Relaxed crystal structures

Cd2GeO4 (Pnma), relaxed in HSE06:
{"group": "Pnma", "cell": {"a": 11.237, "b": 6.6, "c": 5.215}, "sites": [["Cd", "4a", 0, 0, 0], ["Cd", "4c", 0.2804, 0.25, 0.9897], ["Ge", "4c", 0.0976, 0.25, 0.4329], ["O", "4c", 0.0962, 0.25, 0.7664], ["O", "4c", 0.4533, 0.25, 0.2106], ["O", "8d", 0.164, 0.0393, 0.2812]]}

Sn7Ge3O20 (Cmmm), relaxed in HSE06:
{"group": "Cmmm", "cell": {"a": 6.587, "b": 6.575, "c": 15.448}, "sites": [["Ge", "2a", 0, 0, 0], ["Ge", "4l", 0, 0.5, 0.2992], ["Sn", "4l", 0, 0.5, 0.0995], ["Sn", "4k", 0, 0, 0.1985], ["Sn", "4k", 0, 0, 0.3961], ["Sn", "2c", 0.5, 0, 0.5], ["O", "4g", 0.2927, 0, 0], ["O", "8n", 0, 0.1877, 0.0932], ["O", "8o", 0.3124, 0, 0.2053], ["O", "8n", 0, 0.2078, 0.2977], ["O", "8o", 0.3123, 0, 0.3929], ["O", "4j", 0, 0.1926, 0.5]]}

Sn2GeO6 (P21/c), relaxed in HSE06:
{"group": "P2_1/c", "cell": {"a": 7.703, "b": 4.66, "c": 5.551, "beta": 92.99}, "sites": [["Ge", "2a", 0, 0, 0], ["Sn", "4e", 0.3231, 0.0052, 0.3358], ["O", "4e", 0.0883, 0.2904, 0.7805], ["O", "4e", 0.435, 0.3138, 0.1369], ["O", "4e", 0.7821, 0.3265, 0.4768]]}

Sn2GeO6 (Pbcn), relaxed in HSE06:
{"group": "Pbcn", "cell": {"a": 13.829, "b": 5.581, "c": 5.055}, "sites": [["Ge", "4c", 0, 0.1497, 0.25], ["Sn", "8d", 0.1617, 0.3267, 0.7306], ["O", "8d", 0.0838, 0.3741, 0.3917], ["O", "8d", 0.0713, 0.1012, 0.9275], ["O", "8d", 0.2583, 0.1019, 0.558]]}

Sn2GeO6 (P-421m), relaxed in HSE06:
{"group": "P-42_1m", "cell": {"a": 4.643, "c": 9.26}, "sites": [["Ge", "2c", 0, 0.5, 0.0775], ["Sn", "2c", 0, 0.5, 0.4108], ["Sn", "2c", 0, 0.5, 0.7611], ["O", "4e", 0.3012, 0.8012, 0.0703], ["O", "4e", 0.3074, 0.8074, 0.4135], ["O", "4e", 0.3134, 0.8134, 0.7669]]}

Sn2GeO6 (P321), relaxed in HSE06:
{"group": "P321", "cell": {"a": 8.595, "c": 4.609}, "sites": [["Sn", "3e", 0.3632, 0, 0], ["Sn", "3f", 0.699, 0, 0.5], ["Ge", "1a", 0, 0, 0], ["Ge", "2d", "1/3", "2/3", 0.4915], ["O", "6g", 0.0921, 0.2107, 0.2215], ["O", "6g", 0.1232, 0.5818, 0.2638], ["O", "6g", 0.2199, 0.4554, 0.7188]]}
